Tetragonal AgCa2GaTe4 from first principles

This crystal was derived from AgCd2GaTe4 (I-42m; itself a constructed crystal) by replacing Cd by Ca.

We optimised the atoms and lattice with plane-wave PBEsol in VASP, keeping the symmetry. We then ran the hybrid HSE06 (VASP) and r2SCAN (GPAW) on the result. For comparison we relaxed it with the machine-learned potential MACE-MPA-0.

Computing times, on virtual CPUs of a shared Intel Xeon server
Method | k-points | One run
PBEsol (VASP) | 8×8×8 | not given
r2SCAN (GPAW) | 8×8×8 | 12 min on 8 CPUs
RS-DDH (VASP) | 4×4×4 | not given
HSE06 (VASP) | 4×4×4 | not given
MACE-MPA-0 | n/a | under 1 s on 1 CPU
One run is the wall time to compute the 8-atom cell from scratch, at fixed geometry with those k-points, plus any analysis of its bands, orbitals and charges, which differs between methods. One run of RS-DDH (VASP) leaves out the run for its permittivity.

Spin-orbit coupling is left out of the properties listed below, though the crystal holds Te.

The crystal is tetragonal, I-42m (No. 121), with a = 6.511 Å, c = 13.610 Å. Its sites are Ga 2b (0, 0, 1/2); Ag 2a (0, 0, 0); Ca 4d (0, 1/2, 1/4); Te 8i (0.261, 0.261, 0.1067). Ca has 4 Te at 3.02 Å; Ga has 4 Te at 2.64 Å; Ag has 4 Te at 2.81 Å.

Property | Method and value
Band gap (eV) | PBEsol gives 1.19, HSE06 gives 2.10, r2SCAN gives 1.63
Formation energy (eV/atom) | PBEsol gives −0.722, MACE-MPA-0 gives −0.816
Volume per atom (Å³) | PBEsol gives 36.06, MACE-MPA-0 gives 38.64
Bulk modulus (GPa) | MACE-MPA-0 gives 30
Harmonic-mean electron mass (m_e) | PBEsol gives 0.182, r2SCAN gives 0.222
Harmonic-mean hole mass (m_e) | PBEsol gives 1.54

In PBEsol the gap is indirect; the valence edge is mainly Te p.

At 0 K, MACE-MPA-0 finds no imaginary vibration in a supercell of 64 atoms.